Relaxed structures from a DFT study of the Li adatom on Al/Li-terminated L12 Al3Li(111)

They can include metastable forms and reference structures, such as a clean host or a free molecule. Learned potentials proposed many of the starting structures, and made any amorphous part.

A slab (Al45Li16), relaxed in r2SCAN with the first 24 atoms held:
61
Lattice="8.4873 -4.9002 0 8.4873 4.9002 0 0 0 24" pbc="T T F"
Li 5.658 -3.267 6.5
Al 8.487 -3.267 6.5
Al 1.415 -0.817 6.5
Al 4.244 -0.817 6.5
Al 7.073 -0.817 6.5
Al 9.902 -0.817 6.5
Al 12.731 -0.817 6.5
Li 2.829 1.633 6.5
Al 5.658 1.633 6.5
Li 8.487 1.633 6.5
Al 11.316 1.633 6.5
Al 7.073 4.083 6.5
Al 4.244 -2.45 8.81
Al 7.073 -2.45 8.81
Al 9.902 -2.45 8.81
Li 0 0 8.81
Al 2.829 0 8.81
Li 5.658 0 8.81
Al 8.487 0 8.81
Li 11.316 0 8.81
Al 14.146 0 8.81
Al 4.244 2.45 8.81
Al 7.073 2.45 8.81
Al 9.902 2.45 8.81
Al 7.077 -4.082 11.11
Al 9.894 -4.079 11.111
Li 2.832 -1.624 11.096
Al 5.659 -1.611 11.137
Li 8.485 -1.624 11.096
Al 11.318 -1.614 11.137
Al 4.25 0.82 11.12
Al 7.067 0.82 11.12
Al 9.91 0.821 11.111
Al 12.727 0.818 11.111
Li 5.659 3.268 11.114
Al 8.486 3.286 11.138
Al 8.483 -3.252 13.392
Al 4.225 -0.834 13.426
Al 7.092 -0.835 13.426
Al 9.88 -0.83 13.412
Al 12.748 -0.826 13.435
Li 2.824 1.621 13.417
Li 8.493 1.621 13.417
Al 11.321 1.649 13.392
Li 14.146 1.615 13.405
Al 5.658 1.651 13.44
Al 7.055 4.074 13.436
Al 9.924 4.07 13.412
Al 8.508 -4.864 15.669
Al 4.23 -2.437 15.702
Al 7.087 -2.437 15.702
Al 9.859 -2.413 15.706
Al 12.699 -2.405 15.716
Al 5.658 -0.001 15.666
Al 11.295 0.036 15.67
Al 7.101 2.494 15.717
Al 9.944 2.487 15.707
Li 2.849 0.031 16.043
Li 8.467 0.033 16.04
Li 14.144 -0.005 16.045
Li 5.655 1.625 17.848

A slab (Al45Li16), relaxed in r2SCAN with the first 24 atoms held:
61
Lattice="8.4873 -4.9002 0 8.4873 4.9002 0 0 0 24" pbc="T T F"
Li 5.658 -3.267 6.5
Al 8.487 -3.267 6.5
Al 1.415 -0.817 6.5
Al 4.244 -0.817 6.5
Al 7.073 -0.817 6.5
Al 9.902 -0.817 6.5
Al 12.731 -0.817 6.5
Li 2.829 1.633 6.5
Al 5.658 1.633 6.5
Li 8.487 1.633 6.5
Al 11.316 1.633 6.5
Al 7.073 4.083 6.5
Al 4.244 -2.45 8.81
Al 7.073 -2.45 8.81
Al 9.902 -2.45 8.81
Li 0 0 8.81
Al 2.829 0 8.81
Li 5.658 0 8.81
Al 8.487 0 8.81
Li 11.316 0 8.81
Al 14.146 0 8.81
Al 4.244 2.45 8.81
Al 7.073 2.45 8.81
Al 9.902 2.45 8.81
Al 7.079 -4.077 11.119
Li 2.83 -1.63 11.105
Al 5.658 -1.614 11.144
Li 8.486 -1.63 11.105
Al 11.319 -1.615 11.134
Li 14.146 -1.623 11.095
Al 1.412 0.816 11.109
Al 4.251 0.819 11.112
Al 7.066 0.819 11.112
Al 9.905 0.815 11.109
Al 12.725 0.823 11.119
Al 8.485 3.285 11.134
Al 8.499 -3.255 13.407
Al 4.22 -0.836 13.425
Al 7.096 -0.836 13.427
Al 9.887 -0.838 13.427
Al 12.748 -0.825 13.426
Al 15.544 -0.824 13.425
Li 2.836 1.615 13.415
Li 8.48 1.615 13.414
Al 11.304 1.644 13.407
Li 14.145 1.627 13.421
Al 5.658 1.656 13.396
Al 9.917 4.063 13.426
Al 5.658 0.059 15.635
Al 8.503 -4.872 15.682
Al 7.137 -2.431 15.708
Al 9.916 -2.425 15.719
Al 12.751 -2.396 15.711
Al 11.301 0.027 15.683
Al 7.055 2.506 15.71
Al 9.887 2.476 15.717
Al 12.665 2.468 15.705
Li 2.847 0.011 16.044
Li 8.47 0.012 16.037
Li 14.145 0.047 16.033
Li 5.652 -1.555 17.844
